Relaxed structures from a DFT study of interstitial Al in In4AsP3 (P-43m)

They can include metastable forms and reference structures, such as a clean host or a free molecule. Learned potentials proposed many of the starting structures, and made any amorphous part.

A periodic cell (AlAs6In24P18, charge +2, net moment 1 μB), relaxed in DD-RSH-CAM:
49
Lattice="-5.9341 -5.9341 5.9341 -5.9341 5.9341 5.9341 -5.9341 0 -11.8683" pbc="T T T"
In -7.474 1.504 -7.462
As -5.893 0.055 -5.984
P -8.933 2.939 -5.956
P -8.841 -3.017 -5.865
As -11.864 -0.027 -5.928
In -10.543 -4.412 -4.421
In -7.436 -1.325 -4.43
In -10.387 1.502 -4.443
P -2.966 -0.016 -2.973
P -11.856 3.003 -3.014
P -11.927 -2.918 -2.94
P -8.93 0.058 -2.932
P -5.909 2.939 -2.939
In -13.363 1.505 -1.658
In -10.323 -1.545 -1.538
In -4.403 -1.503 -1.496
In -7.418 1.505 -1.48
In -10.363 4.403 -1.51
In -7.45 -4.417 -1.333
As -11.885 0.022 0.023
As -5.934 -0.025 -0.001
P -8.853 3.01 -0.018
P -8.92 -2.924 0.059
In -10.345 -4.435 1.531
In -13.367 -1.665 1.498
In -7.409 -1.493 1.549
In -1.538 -1.497 1.476
Al -13.358 1.496 1.491
In -10.199 1.508 1.5
In -4.43 1.489 1.506
In -7.41 4.428 1.544
P -14.781 0.066 2.907
P -11.933 2.916 2.906
P -5.929 -2.981 2.981
P -8.871 -0.011 3.007
P -2.966 -0.017 2.961
P -5.92 2.949 2.97
In -7.466 -4.421 4.419
In -10.352 -1.511 4.431
In -4.436 -1.502 4.407
In -7.413 1.51 4.442
In -4.429 4.422 4.413
P -8.918 -2.985 5.932
P -8.904 2.951 5.922
As -5.964 5.912 5.893
As -11.838 -0.024 5.963
In -7.481 -1.503 7.41
In -10.363 1.529 7.442
P -8.928 -0.013 8.875

A periodic cell (AlAs6In24P18, charge +1), relaxed in DD-RSH-CAM:
49
Lattice="-5.9341 -5.9341 5.9341 -5.9341 5.9341 5.9341 -5.9341 0 -11.8683" pbc="T T T"
In -7.473 1.523 -7.45
As -5.907 0.061 -5.966
P -8.876 -2.984 -5.874
P -8.945 2.943 -5.94
In -10.525 -4.41 -4.409
In -7.45 -1.327 -4.417
In -10.411 1.512 -4.422
P -5.991 -2.984 -2.995
P -11.889 2.996 -2.985
P -11.927 -2.91 -2.944
P -2.962 0.013 -2.95
P -8.943 0.067 -2.923
P -5.924 2.942 -2.932
In -13.397 1.504 -1.623
In -10.34 -1.538 -1.518
In -4.436 -1.476 -1.497
In -7.446 1.527 -1.464
In -10.374 4.408 -1.506
In -7.451 -4.42 -1.35
As -11.888 0.007 0.017
As -5.951 0.009 0.018
P -8.881 3.016 0.013
P -8.916 -2.931 0.055
In -10.347 -4.426 1.536
In -13.383 -1.638 1.513
In -1.542 -1.481 1.496
Al -13.371 1.513 1.5
In -10.241 1.513 1.521
In -4.439 1.507 1.519
In -7.431 -1.473 1.55
In -7.431 4.445 1.555
P -14.813 0.044 2.942
P -5.935 -2.938 2.981
P -8.895 -0.008 3.023
P -2.973 0.013 2.967
P -5.945 2.958 2.981
In -7.448 -4.396 4.423
In -10.365 -1.516 4.446
In -4.431 -1.479 4.429
In -4.444 4.419 4.422
In -7.455 1.536 4.458
P -8.918 -2.977 5.943
As -5.956 0.004 5.937
P -8.926 2.996 5.94
As -5.966 5.919 5.902
As -11.842 -0.017 5.977
In -7.484 -1.485 7.418
In -10.375 1.553 7.451
P -8.952 -0.01 8.88
